Relaxed structures: amorphous Al38Hf33Ba29 oxide

A learned potential made each cell by melting and quenching, and DFT then relaxed it at 0 K.

A cell of the glass, with its volume free (Al16Ba12Hf13O62), relaxed in r2SCAN+rVV10:
103
Lattice="11.5332 0 0 0 11.5332 0 0 0 11.5332" pbc="T T T"
O 2.827 0.413 0.203
O 10.062 3.503 0.263
Al 7.009 9.393 0.266
O 8.745 9.484 0.271
O 1.641 4.575 0.481
O 5.391 5.694 0.506
Ba 1.189 10.235 0.505
O 10.441 0.333 0.733
Hf 11.405 4.779 1.11
Ba 5.016 0.344 1.301
Hf 4.771 7.788 1.313
Al 7.046 5.763 1.402
Al 9.608 10.539 1.441
O 10.881 6.713 1.529
O 5.033 3.053 1.627
O 2.913 6.954 1.62
O 8.173 7.209 1.586
O 6.28 9.247 1.854
O 10.784 9.518 2.232
O 7.481 4.36 2.34
Ba 9.424 2.194 2.362
O 8.423 11.23 2.556
Ba 2.902 4.288 2.744
O 0.059 3.802 2.817
O 5.864 6.753 2.795
Al 10.907 7.9 2.904
O 3.912 8.915 2.941
Al 6.189 3.384 2.956
Al 2.614 7.711 3.183
Hf 7.647 7.918 3.434
O 7.038 2.018 3.67
O 0.959 7.943 3.684
O 5.349 11.474 3.921
O 9.553 7.843 4.018
O 2.175 2.242 4.053
Hf 7.371 0.044 4.159
O 3.3 6.469 4.22
Al 0.589 2.88 4.323
O 5.312 4.185 4.297
O 10.927 1.572 4.573
O 7.084 9.544 4.574
Hf 4.875 9.676 4.729
Hf 5.201 6.177 4.78
O 7.268 6.507 4.827
Ba 0.586 10.608 4.842
O 2.923 9.538 5.26
O 0.589 4.155 5.547
O 8.525 0.515 5.741
Ba 4.081 1.803 5.667
Ba 7.759 4.16 5.845
O 5.284 7.984 5.856
Al 10.026 1.395 6.1
Ba 1.683 6.785 6.254
O 4.91 10.72 6.502
O 9.757 3.013 6.635
O 4.338 5.862 6.683
O 2.19 0.367 6.867
Al 11.04 4.134 6.88
Ba 8.485 7.66 6.91
O 1.077 9.367 7.121
Hf 3.075 10.124 7.204
O 10.255 5.668 7.286
O 11.039 0.809 7.388
O 3.202 3.524 7.418
O 6.142 3.112 7.565
Al 5.076 7.359 7.602
O 6.651 5.923 7.82
O 9.674 9.614 8.043
Ba 7.306 10.958 8.04
Al 1.035 0.554 8.144
Hf 4.78 4.549 8.155
O 3.647 8.424 8.184
O 0.522 4.239 8.466
O 0.556 7.177 8.644
O 6.223 8.437 8.551
Hf 11.395 9.177 8.746
Al 2.111 3.438 8.765
Al 11.084 5.792 8.833
Al 7.198 2.952 9.017
O 1.876 1.752 9.239
O 8.71 3.854 9.195
O 3.753 10.967 9.156
O 4.698 6.39 9.261
O 7.685 1.37 9.44
O 0.696 10.897 9.417
O 8.574 7.325 9.708
O 3.277 4.279 9.838
Hf 6.724 6.419 9.843
Hf 4.809 9.308 9.819
O 6.13 4.161 9.919
Ba 10.139 1.374 10.006
Al 3.254 0.872 10.137
O 4.582 1.986 10.483
O 10.578 5.689 10.538
Ba 2.291 6.687 10.573
Al 9.194 4.527 10.673
O 11.136 8.552 10.734
O 6.156 10.521 10.75
O 6.157 7.967 11.145
Hf 4.685 3.786 11.252
O 7.947 5.497 11.37
Hf 9.57 7.548 11.424
O 3.677 8.791 11.356

A cell of the glass, with its volume free (Al14Ba11Hf13O58), relaxed in r2SCAN+rVV10:
96
Lattice="11.1696 0 0 0 11.1696 0 0 0 11.1696" pbc="T T T"
O 5.607 0.678 0.436
O 9.037 4.999 0.682
O 0.865 0.263 0.818
Hf 5.537 9.906 0.912
Hf 7.953 6.667 0.972
Ba 0.979 8.576 0.956
O 7.394 2.489 1.116
Ba 4.156 6.081 1.101
O 9.755 9.851 1.128
O 4.52 3.378 1.217
Al 5.715 2.088 1.43
O 7.09 8.809 1.619
Hf 10.406 0.823 1.874
Ba 0.61 4.739 2.005
O 3.933 9.548 2.066
O 10.12 2.757 2.289
Hf 8.366 3.942 2.299
O 9.3 7.533 2.317
O 6.982 5.443 2.426
Al 8.625 9.318 2.473
O 8.81 0.083 2.917
Al 3.934 3.062 2.866
O 4.986 1.625 3
O 2.118 7.401 3.021
O 2.29 2.697 3.13
O 4.906 7.434 3.314
Al 3.513 8.474 3.413
O 0.375 0.58 3.559
O 9.496 5.093 3.568
O 7.508 2.622 3.798
O 4.83 4.154 3.934
O 6.448 10.832 3.906
Al 7.749 0.854 4.09
Al 1.85 1.317 4.139
O 8.571 9.047 4.237
Hf 9.235 6.914 4.396
O 3.169 0.197 4.529
Al 4.954 0.486 4.497
O 1.178 5.016 4.581
Hf 5.542 6.108 4.623
Al 6.14 3.19 4.756
O 7.272 7.093 4.752
Hf 1.617 6.807 5.009
O 11 7.735 5.081
Ba 10.577 3.352 5.161
O 2.997 8.634 5.184
Hf 6.728 9.058 5.318
O 3.665 6.117 5.444
Ba 10.347 10.411 5.45
O 5.381 1.877 5.594
O 6.611 4.57 5.73
O 8.273 0.918 5.753
O 1.542 1.951 5.758
O 5.087 10.333 5.852
O 9.22 6.024 6.277
O 5.46 7.573 6.286
Ba 3.26 3.746 6.436
Hf 3.065 10.428 6.465
Al 3.691 7.563 6.607
Al 7.977 4.922 6.812
O 7.646 9.39 6.945
O 1.163 10.523 7.006
O 10.588 1.401 7.123
O 8.808 3.432 7.132
Al 8.908 1.691 7.192
O 2.05 6.893 7.179
Al 1.18 1.172 7.352
O 3.23 0.907 7.599
Ba 5.91 0.498 7.83
Ba 10.574 7.772 7.934
O 3.7 8.94 7.859
O 1.594 4.001 8.291
O 7.252 5.427 8.319
O 8.206 1.242 8.697
Ba 6.546 7.975 8.78
O 4.246 4.859 9.003
O 1.019 1.503 9.123
Hf 2.046 5.666 9.312
Ba 10.417 3.72 9.4
O 10.148 9.804 9.544
Hf 6.061 4.603 9.613
O 0.171 6.152 9.578
Al 3.243 8.914 9.597
O 6.245 2.642 9.813
O 1.873 9.912 9.98
Hf 0.31 0.003 10.114
Ba 3.163 2.439 10.169
O 2.874 7.345 10.26
O 4.799 9.269 10.395
O 8.551 7.768 10.536
Hf 7.7 1.239 10.597
O 7.449 10.408 10.588
Al 8.936 9.456 10.749
O 6.306 6.071 10.938
O 9.702 1.223 11.029
O 2.128 4.679 11.081

A cell of the glass, with its volume free (Al16Ba12Hf13O62), relaxed in r2SCAN+rVV10:
103
Lattice="11.7015 0 0 0 11.7015 0 0 0 11.7015" pbc="T T T"
O 1.897 8.517 0.004
O 0.984 2.863 0.197
Al 8.728 7.472 0.277
O 7.052 8.004 0.379
Al 7.895 4.591 0.722
O 4.14 7.388 0.657
O 4.445 9.88 0.734
Al 8.654 11.612 0.716
Ba 5.414 0.487 0.801
O 8.14 1.539 0.931
O 4.508 2.805 0.945
O 10.175 8.377 0.851
Hf 2.613 3.38 1.073
Ba 11.191 4.876 1.138
Al 5.581 8.539 1.06
O 0.275 10.142 1.134
Al 3.09 8.837 1.216
O 8.77 6.006 1.283
O 2.301 5.069 2.099
Ba 5.142 5.529 2.148
Al 10.603 9.651 2.081
O 9.331 10.836 2.064
O 7.326 3.823 2.219
Al 7.823 2.155 2.549
O 5.708 8.352 2.793
O 2.881 8.98 2.941
O 2.369 2.499 2.983
O 6.597 1.026 3.119
O 9.137 2.409 3.681
O 0.071 4.637 3.733
O 10.855 9.172 3.752
Ba 7.473 10.221 3.782
Hf 2.114 4.188 3.911
Al 4.347 8.62 3.876
Ba 8.69 5.044 4.046
O 4.151 4.359 4.284
O 4.066 7.137 4.765
O 8.584 7.579 4.802
O 4.786 10.053 4.833
Ba 1.489 10.222 4.807
Ba 5.045 1.684 4.859
Al 9.102 1.956 5.345
Al 4.744 5.652 5.341
Al 0.031 5.183 5.411
O 0.281 6.925 5.351
Hf 10.467 8.128 5.415
O 8.604 0.303 5.503
O 6.519 5.715 5.549
O 1.57 4.466 5.907
O 8.065 3.212 6.194
O 10.218 4.953 6.197
O 7.382 9.526 6.285
Hf 7.385 7.449 6.44
O 10.481 2.119 6.522
O 11.306 9.525 6.538
O 6.072 0.061 6.81
O 4.403 5.09 6.927
O 3.035 9.692 6.918
Hf 5.019 9.914 6.87
Ba 2.461 7.037 7.149
Hf 8.058 11.166 7.175
O 9.334 7.755 7.348
O 5.597 8.028 7.274
O 5.34 2.511 7.35
Hf 6.272 4.308 7.465
Hf 9.555 3.678 7.637
Al 11.022 1.108 7.927
O 7.632 5.984 7.93
O 10.058 11.351 7.901
Ba 2.519 3.326 8.211
Hf 10.5 9.307 8.417
O 0.948 0.888 8.468
O 11.698 7.641 8.462
Hf 5.567 1.057 8.74
Al 9.133 6.544 8.697
O 7.882 3.46 8.776
O 4.843 10.865 8.803
O 10.332 5.252 8.888
O 8.46 9.688 8.873
O 7.581 0.478 8.957
O 10.204 2.27 9.072
O 5.361 4.668 9.172
O 1.618 5.493 9.315
Ba 2.463 10.187 9.327
Al 0.036 6.215 9.435
O 3.381 7.622 9.528
O 4.052 1.943 9.804
Ba 5.951 7.143 9.824
O 11.454 9.707 10.141
Al 8.18 10.902 10.06
O 8.952 7.23 10.251
Hf 8.509 2.253 10.353
O 6.458 2.045 10.507
O 9.43 0.269 10.834
Hf 5.093 3.581 10.792
Hf 2.51 6.609 10.887
Ba 0.234 0.603 11.117
O 0.3 6.8 11.117
O 3.386 4.751 11.312
O 9.102 3.731 11.49
O 6.394 4.909 11.615
Al 0.082 8.723 11.615
O 7.37 10.716 11.589

A cell of the glass, with its volume free (Al14Ba11Hf13O58), relaxed in r2SCAN+rVV10:
96
Lattice="11.2791 0 0 0 11.2791 0 0 0 11.2791" pbc="T T T"
O 9.425 1.019 0.068
Al 10.709 2.208 0.139
Ba 0.456 5.361 0.533
O 5.043 2.578 0.781
O 4.33 7.967 0.925
O 7.317 9.594 1.311
O 1.109 0.023 1.52
Hf 6.177 7.725 1.502
Al 4.152 1.24 1.568
O 7.694 6.384 1.554
O 0.173 2.688 1.652
Ba 10.125 9.796 1.73
O 10.546 7.028 1.954
O 4.85 11.056 2.103
Al 1.26 1.524 2.417
O 2.936 1.99 2.579
Ba 6.683 4.017 2.617
Al 9.052 6.382 2.599
Ba 2.905 9.222 2.567
Ba 3.304 4.653 2.718
O 1.787 6.571 2.719
O 5.372 6.259 2.958
Hf 6.664 10.76 2.987
O 8.991 4.747 3.29
O 6.75 1.517 3.438
O 6.309 8.674 3.462
O 8.629 10.712 3.485
Ba 9.498 1.94 3.889
Hf 0.302 7.043 3.882
O 0.496 9.092 3.93
O 0.718 1.268 4.035
O 9.432 7.17 4.207
O 5.194 3.398 4.512
O 11.248 5.161 4.7
Hf 5.608 7.188 4.731
O 3.808 8.303 4.936
O 5.874 10.947 4.915
Al 5.753 1.669 4.957
O 2.649 10.723 5.029
O 2.447 3.646 5.275
Hf 9.042 5.293 5.287
Hf 2.031 1.484 5.483
Ba 8.236 9.233 5.506
O 8.412 3.46 5.638
O 4.281 5.83 5.606
O 7.294 6.347 5.583
O 4.092 1.403 5.723
Al 4.135 4.069 5.705
O 1.219 7.428 5.827
Hf 1.162 9.539 5.785
Hf 4.44 10.116 6.05
O 9.032 0.922 6.341
Hf 0.826 4.527 6.413
O 0.421 2.565 6.455
O 5.718 8.53 6.505
O 0.839 0.211 6.7
O 6.345 1.908 6.68
Hf 3.114 7.205 6.666
O 10.513 9.585 6.684
Al 10.357 0.045 6.968
Al 8.044 2.32 7.016
O 10.223 5.405 7.002
O 2.696 9.146 7.219
O 4.393 3.641 7.368
O 2.259 5.488 7.447
Al 4.55 1.797 7.47
O 4.965 11.14 7.747
O 2.74 1.644 7.896
O 8.429 3.579 8.294
Hf 0.887 1.802 8.379
Ba 6.823 6.784 8.417
O 4.096 6.908 8.468
O 0.536 3.792 8.58
O 10.49 0.466 8.671
Al 6.133 0.427 8.945
O 7.792 1 8.855
Hf 10.042 4.61 8.908
Hf 3.917 4.898 8.852
Ba 11.09 8.608 9.108
O 5.144 1.902 9.272
O 5.717 4.906 9.567
Al 9.118 0.28 9.782
O 10.275 6.325 9.805
Ba 4.008 9.138 9.911
O 8.909 9.836 10.117
O 6.14 10.618 10.248
O 3.09 3.831 10.32
O 0.795 1.562 10.434
O 1.531 9.885 10.427
Ba 7.279 3.146 10.511
Al 4.037 2.375 10.581
O 9.999 3.659 10.742
O 6.645 7.924 10.679
Al 7.323 9.51 10.834
Al 1.661 0.159 11.145
O 3.292 0.884 11.242

A cell of the glass, with its volume free (Al14Ba11Hf13O58), relaxed in r2SCAN+rVV10:
96
Lattice="11.3935 0 0 0 11.3935 0 0 0 11.3935" pbc="T T T"
O 0.022 0.685 0.396
O 0.478 8.015 0.384
O 3.891 7.497 0.62
O 9.625 9.62 0.641
O 7.504 5.011 0.881
Al 7.956 9.062 0.96
Al 9.236 5.01 1.198
O 2.12 1.664 1.35
O 6.943 10.385 1.317
O 4.815 1.05 1.418
O 10.138 3.399 1.397
Ba 1.878 6.207 1.581
Ba 4.598 9.645 1.682
Hf 0.17 2.101 1.906
O 3.752 4.421 2.091
O 7.824 7.939 2.295
Al 3.441 1.157 2.415
O 9.977 5.73 2.584
Ba 7.145 0.961 2.707
O 1.063 3.674 2.936
Ba 6.039 5.496 3.016
O 2.902 11.026 3.294
Al 2.854 3.845 3.48
O 10.827 1.572 3.607
Hf 10.5 4.169 3.743
O 5.266 8.214 3.704
Ba 10.076 8.153 3.677
O 3.659 2.251 3.794
Al 6.985 8.367 3.761
O 8.522 3.659 3.945
O 1.874 8.004 4.114
Al 1.967 9.777 4.3
O 7.908 9.744 4.367
O 0.323 10.354 4.479
O 2.727 5.215 4.614
O 11.364 5.83 4.672
O 7.449 6.967 4.734
O 5.569 0.032 4.82
Al 0.25 0.673 4.946
Al 1.589 6.481 4.993
Hf 3.621 0.583 5.234
O 1.769 1.422 5.28
O 8.384 1.044 5.425
O 10.507 3.684 5.738
O 2.878 10.16 5.788
Hf 8.332 3.206 5.891
Hf 7.125 10.727 5.914
O 6.389 3.171 6.099
Ba 4.269 7.909 6.072
O 9.697 7.409 6.4
O 11.074 0.664 6.62
Hf 10.635 5.618 6.612
Hf 7.68 6.821 6.682
O 1.144 6.852 6.681
O 8.657 5.035 6.798
Al 9.405 0.793 6.854
O 5.856 5.965 6.942
O 6.691 8.899 6.884
O 3.901 1.321 7.067
Ba 11.198 9.361 7.331
O 6.263 0.336 7.48
O 8.716 10.748 7.535
Hf 5.564 2.279 7.644
Ba 1.72 2.607 7.562
O 8.697 2.1 7.78
O 3.367 6.276 8.112
O 0.246 4.765 8.186
Al 4.842 5.324 8.178
O 4.339 3.678 8.351
Hf 1.383 6.372 8.744
O 7.617 7.26 8.725
Al 6.644 8.726 8.699
O 10.961 7.317 9.028
Hf 7.616 0.435 9.124
O 4.95 8.474 9.076
Ba 4.12 10.934 9.19
O 7.858 4.394 9.417
O 2.164 8.31 9.448
O 6.115 1.737 9.563
O 6.917 10.124 9.689
Ba 9.93 3.311 9.767
O 2.325 1.5 9.894
O 5.362 5.74 9.91
O 11.219 9.923 9.982
Hf 3.845 7.159 10.135
O 9.161 0.708 10.353
O 2.278 5.715 10.421
Hf 7.369 5.914 10.384
Al 1.285 9.17 10.711
Hf 10.143 7.77 10.775
Ba 4.32 3.193 11.138
O 9.82 5.798 11.121
O 8.091 7.83 11.078
Al 10.241 10.947 11.057
Al 1.76 0.666 11.281
O 2.349 10.418 11.316

A cell of the glass, with its volume free (Al16Ba12Hf13O62), relaxed in r2SCAN+rVV10:
103
Lattice="11.4247 0 0 0 11.4247 0 0 0 11.4247" pbc="T T T"
O 3.724 7.486 0
O 5.711 9.023 0.517
Ba 10.677 1.28 0.573
Hf 0.238 4.796 1.008
O 9.82 5.289 0.951
O 2.584 4.953 1.206
O 8.192 1.814 1.252
Ba 7.36 4.176 1.284
Ba 2.924 2.292 1.391
Al 9.773 9.799 1.363
O 11.37 10.502 1.526
O 9.994 8.091 1.591
O 4.906 6.035 1.918
Hf 4.634 8.149 2.022
O 5.81 0.807 2.122
O 0.238 3.103 2.239
O 7.842 6.562 2.206
O 2.604 7.901 2.257
Al 2.232 6.21 2.408
O 8.615 10.661 2.369
O 0.473 6.02 2.663
Hf 9.774 6.547 2.929
Hf 7.794 1.002 2.984
O 4.248 9.714 3.236
O 2.82 0.695 3.328
O 4.405 3.272 3.274
Al 4.529 5.015 3.387
Ba 1.581 9.949 3.407
O 9.481 4.523 3.478
Hf 4.725 0.152 3.604
Al 10.53 3.133 3.658
Al 6.968 6.55 3.688
O 5.956 7.958 3.718
O 9.623 1.597 3.764
O 3.037 5.727 3.884
O 6.109 5.123 4.139
O 6.92 2.313 4.414
O 10.433 7.963 4.427
O 6.657 10.841 4.452
O 8.369 6.575 4.73
Al 5.259 2.818 4.753
Al 6.28 9.194 4.915
Ba 9.718 10.544 4.988
O 4.653 1.223 5.34
O 11.202 3.449 5.295
Ba 1.324 6.825 5.32
Ba 2.18 2.02 5.64
Ba 8.08 4.222 5.688
Al 9.358 7.558 5.835
O 2.073 9.394 5.939
O 4.568 3.822 6.019
O 7.645 8.66 6.009
O 5.165 9.222 6.355
O 0.321 0.1 6.452
O 1.813 4.593 6.734
O 10.328 6.18 6.657
O 3.645 6.804 6.944
Ba 6.433 0.367 7.07
Hf 11.262 4.27 7.12
O 10.062 8.669 7.127
Hf 3.363 8.733 7.319
Al 1.038 10.152 7.42
O 9.025 11.357 7.433
Hf 3.681 4.851 7.455
O 9.532 3.07 7.612
Hf 6.54 8.315 7.761
Hf 10.575 1.083 7.926
O 1.198 8.321 8.026
O 0.639 2.548 8.069
O 7.273 6.567 8.144
Al 11.048 7.338 8.087
O 2.652 10.596 8.168
O 3.269 2.961 8.548
O 5.513 4.415 8.466
O 0.255 5.701 8.618
O 11.321 10.764 8.847
O 4.821 8.597 8.918
O 7.474 9.561 8.903
O 6.981 2.084 8.979
Hf 9.521 9.774 8.974
Al 8.571 2.847 9.144
Al 6.781 5.315 9.259
Al 1.755 2.602 9.424
O 4.756 0.673 9.462
Hf 5.081 2.662 9.46
O 10.255 7.997 9.528
O 3.083 5.456 9.556
O 9.668 1.583 9.712
Al 3.16 11.369 9.68
O 8.139 4.382 9.847
Al 1.364 5.437 9.913
O 2.046 1.155 10.32
O 1.035 3.764 10.581
Al 4.504 8.828 10.645
O 6.06 5.971 10.713
O 3.341 10.104 10.846
O 9.288 10.072 11.035
Ba 1.003 8.82 11.142
O 4.811 3.462 11.227
Ba 8.424 7.237 11.177
Hf 4.188 5.544 11.331
O 0.816 6.353 11.25
Ba 6.886 11.346 11.255
